Relaxed surfaces of Tl2Pd3S4 (Fmmm)

Miller indices refer to the conventional cell with roughly a = 6.2 Å, b = 10.6 Å, c = 12.3 Å. A slab's termination, or an adsorbate's site, needn't be the most stable one. Unless it was free, the lattice is the bulk crystal's, which may come from another functional.

A (001) slab (9 Pd, 12 S and 6 Tl atoms), relaxed in r2SCAN:
27
Lattice="6.1487 0 0 -3.0744 5.413 0 0 0 30.3212" pbc="T T F"
Tl 0 0 7.305
S 3.074 1.814 7.494
S 0 3.599 7.494
Pd 3.074 0 9.005
Pd -1.537 2.706 9.036
Pd 1.537 2.706 9.036
S 3.074 1.756 10.569
S 0 3.657 10.569
Tl 0 0 10.91
Tl 3.074 0 13.341
S 0 1.781 13.626
S 3.074 3.632 13.626
Pd 0 0 15.161
Pd -1.537 2.706 15.161
Pd 1.537 2.706 15.161
S 0 1.781 16.696
S 3.074 3.632 16.696
Tl 3.074 0 16.98
Tl 0 0 19.411
S 3.074 1.756 19.752
S 0 3.657 19.752
Pd 3.074 0 21.316
Pd -1.537 2.706 21.285
Pd 1.537 2.706 21.285
S 3.074 1.814 22.827
S 0 3.599 22.827
Tl 0 0 23.016
